Relaxed structures: Pm-3m RuAl(111) on P63/mmc Na3As(0001)

4 cells of RuAl(111) on 3 of Na3As(0001), with [1-10] along [1-100]; the film is strained by +3.0% and +3.0% in the plane and −1.5% along its normal. The learned potential PET-MAD placed the film on the substrate, for up to three pairs of terminations. DFT then relaxed up to 6 Å on each side of the interface, with the rest of the substrate held and the rest of the film rigid, and the same atoms of each slab alone.

The strained slab of Pm-3m RuAl(111) alone (28 Al and 28 Ru atoms), relaxed in r2SCAN+rVV10:
56
Lattice="0 8.6788 0 -7.5161 -4.3394 0 0 0 24" pbc="T T F"
Ru -3.117 0.504 6.529
Ru -6.721 2.944 6.848
Ru -6.734 -1.906 6.869
Ru -3.393 4.845 6.871
Al -4.257 -1.47 7.392
Al -0.843 0.493 7.406
Al -4.265 2.467 7.406
Al -0.596 4.866 7.46
Ru -5.616 4.853 7.825
Ru -1.826 2.741 8.146
Ru -5.674 0.49 8.198
Ru -1.849 6.959 8.197
Al -3.112 0.511 9.046
Al -6.911 -1.616 9.208
Al -6.91 2.611 9.193
Al -3.054 4.836 9.21
Ru -4.367 -1.663 9.921
Ru -0.612 0.495 9.926
Ru -4.375 2.668 9.927
Ru -0.611 4.842 9.979
Al -1.875 2.653 10.74
Al -5.624 4.839 10.705
Al -5.618 0.495 10.759
Al -1.872 7.011 10.759
Ru -6.873 -1.695 11.633
Ru -3.125 0.488 11.582
Ru -6.87 2.681 11.632
Ru -3.142 4.83 11.634
Al -4.37 -1.668 12.471
Al -0.612 0.501 12.471
Al -4.37 2.671 12.471
Al -0.612 4.841 12.471
Ru -5.623 0.501 13.31
Ru -1.865 2.67 13.31
Ru -5.623 4.84 13.31
Ru -1.865 7.01 13.31
Al -6.877 -1.669 14.169
Al -3.119 0.501 14.169
Al -6.877 2.671 14.169
Al -3.119 4.841 14.169
Ru -4.372 -1.67 14.973
Ru -0.614 0.5 14.973
Ru -4.372 2.669 14.973
Ru -0.614 4.839 14.973
Al -5.624 0.504 15.848
Al -1.866 2.673 15.848
Al -5.624 4.843 15.848
Al -1.866 7.013 15.848
Ru -6.876 -1.665 16.718
Ru -3.118 0.504 16.718
Ru -6.876 2.674 16.718
Ru -3.118 4.844 16.718
Al -4.371 -1.664 17.398
Al -0.613 0.506 17.398
Al -4.371 2.675 17.398
Al -0.613 4.845 17.398

The interface (28 Al, 15 As, 45 Na and 28 Ru atoms), relaxed in r2SCAN+rVV10:
116
Lattice="0 8.6788 0 -7.5161 -4.3394 0 0 0 46.08" pbc="T T F"
Na -7.514 -1.445 6.751
Na -2.503 -1.445 6.751
Na -5.009 2.894 6.751
As -2.505 1.444 8.181
As -5.01 5.784 8.181
As 0 5.784 8.181
Na -5.009 -0.002 8.261
Na -7.515 4.338 8.261
Na -2.504 4.338 8.261
Na -5.016 2.888 9.748
Na -0.006 2.888 9.748
Na -2.511 7.228 9.748
Na -5.023 -2.895 11.166
Na -2.518 1.445 11.166
Na -0.012 5.784 11.166
As -2.505 -1.446 12.685
Na -5.011 0 12.685
Na 0 0 12.685
As -5.011 2.893 12.685
As 0 2.893 12.685
Na -2.505 4.339 12.685
Na -5.011 -2.893 14.195
Na -2.505 1.447 14.195
Na 0 5.786 14.195
Na -2.505 -1.446 15.639
Na -5.011 2.893 15.639
Na 0 2.893 15.639
As -5.011 -2.893 17.149
Na -5.011 0 17.149
Na 0 0 17.149
As -2.505 1.447 17.149
Na -2.505 4.339 17.149
As 0 5.786 17.149
Na -2.505 -1.446 18.659
Na -5.011 2.893 18.659
Na 0 2.893 18.659
Na -5.011 -2.893 20.104
Na -2.505 1.447 20.104
Na 0 5.786 20.104
As -2.505 -1.446 21.613
Na -5.011 0 21.613
Na 0 0 21.613
As -5.011 2.893 21.613
As 0 2.893 21.613
Na -2.505 4.339 21.613
Na -4.714 5.918 23.042
Na -2.809 1.659 23.201
Na -0.102 5.524 23.22
Na -0.082 1.998 24.332
Na -5.566 3.294 24.469
Na -2.049 7.493 24.725
Na -5.053 0.208 25.325
As -5.175 -2.92 25.765
As -2.44 1.485 26.189
Na -2.476 4.648 26.442
As -7.342 1.817 26.494
Na -7.205 -1.062 26.878
Na -0.127 0.244 27.083
Na -4.605 2.812 27.209
Na -3.759 -1.279 27.325
Al -5.307 5.112 28.736
Al -1.451 6.709 28.739
Al -1.727 2.662 28.817
Al -5.549 0.481 28.867
Ru -2.916 0.464 29.336
Ru -6.571 2.758 29.368
Ru -2.918 4.809 29.534
Ru -6.703 -1.672 29.602
Al -4.143 -1.653 30.399
Al -0.425 0.474 30.355
Al -4.136 2.62 30.382
Al -0.393 4.827 30.389
Ru -5.402 0.501 31.235
Ru -1.661 2.634 31.23
Ru -5.416 4.814 31.19
Ru -1.634 7.003 31.151
Al -2.897 0.47 31.982
Al -6.661 2.667 31.998
Al -6.656 -1.699 32.084
Al -2.913 4.827 32.054
Ru -4.146 -1.68 32.904
Ru -0.413 0.473 32.898
Ru -4.153 2.641 32.905
Ru -0.404 4.82 32.895
Al -5.422 0.477 33.733
Al -1.651 2.647 33.73
Al -5.414 4.82 33.703
Al -1.647 6.982 33.696
Ru -6.665 -1.69 34.583
Ru -2.906 0.48 34.583
Ru -6.665 2.649 34.583
Ru -2.906 4.819 34.583
Al -4.159 -1.69 35.459
Al -0.401 0.48 35.459
Al -4.159 2.65 35.459
Al -0.401 4.819 35.459
Ru -5.411 0.479 36.25
Ru -1.653 2.649 36.25
Ru -5.411 4.819 36.25
Ru -1.653 6.989 36.25
Al -6.665 -1.689 37.045
Al -2.907 0.481 37.045
Al -6.665 2.65 37.045
Al -2.907 4.82 37.045
Ru -4.161 -1.692 38.087
Ru -0.403 0.478 38.087
Ru -4.161 2.648 38.087
Ru -0.403 4.817 38.087
Al -5.414 0.477 38.785
Al -1.656 2.647 38.785
Al -5.414 4.817 38.785
Al -1.656 6.987 38.785
Ru -6.666 -1.698 39.41
Ru -2.908 0.472 39.41
Ru -6.666 2.642 39.41
Ru -2.908 4.811 39.41

The strained slab of Pm-3m RuAl(111) alone (28 Al and 28 Ru atoms), relaxed in r2SCAN+rVV10:
56
Lattice="0 8.6788 0 -7.5161 -4.3394 0 0 0 24" pbc="T T F"
Al -5.414 0.49 6.708
Al -1.656 2.66 6.708
Al -5.414 4.83 6.708
Al -1.656 6.999 6.708
Ru -6.666 -1.677 7.368
Ru -2.908 0.493 7.368
Ru -6.666 2.663 7.368
Ru -2.908 4.832 7.368
Al -4.16 -1.675 8.251
Al -0.402 0.494 8.251
Al -4.16 2.664 8.251
Al -0.402 4.834 8.251
Ru -5.411 0.497 9.111
Ru -1.653 2.667 9.111
Ru -5.411 4.837 9.111
Ru -1.653 7.007 9.111
Al -6.665 -1.676 9.91
Al -2.908 0.494 9.91
Al -6.665 2.664 9.91
Al -2.908 4.833 9.91
Ru -4.163 -1.68 10.777
Ru -0.405 0.489 10.777
Ru -4.163 2.659 10.777
Ru -0.405 4.829 10.777
Al -5.418 0.487 11.617
Al -1.659 2.657 11.617
Al -5.418 4.827 11.617
Al -1.659 6.997 11.617
Ru -6.668 -1.678 12.47
Ru -2.91 0.492 12.47
Ru -6.668 2.662 12.47
Ru -2.91 4.831 12.47
Al -4.163 -1.677 13.347
Al -0.405 0.492 13.347
Al -4.163 2.662 13.347
Al -0.405 4.832 13.347
Ru -5.415 0.492 14.137
Ru -1.656 2.661 14.137
Ru -5.415 4.831 14.137
Ru -1.656 7.001 14.137
Al -6.669 -1.677 14.932
Al -2.911 0.493 14.932
Al -6.669 2.662 14.932
Al -2.911 4.832 14.932
Ru -4.165 -1.679 15.975
Ru -0.407 0.49 15.975
Ru -4.165 2.66 15.975
Ru -0.407 4.83 15.975
Al -5.418 0.49 16.672
Al -1.66 2.659 16.672
Al -5.418 4.829 16.672
Al -1.66 6.999 16.672
Ru -6.669 -1.686 17.298
Ru -2.911 0.484 17.298
Ru -6.669 2.654 17.298
Ru -2.911 4.823 17.298
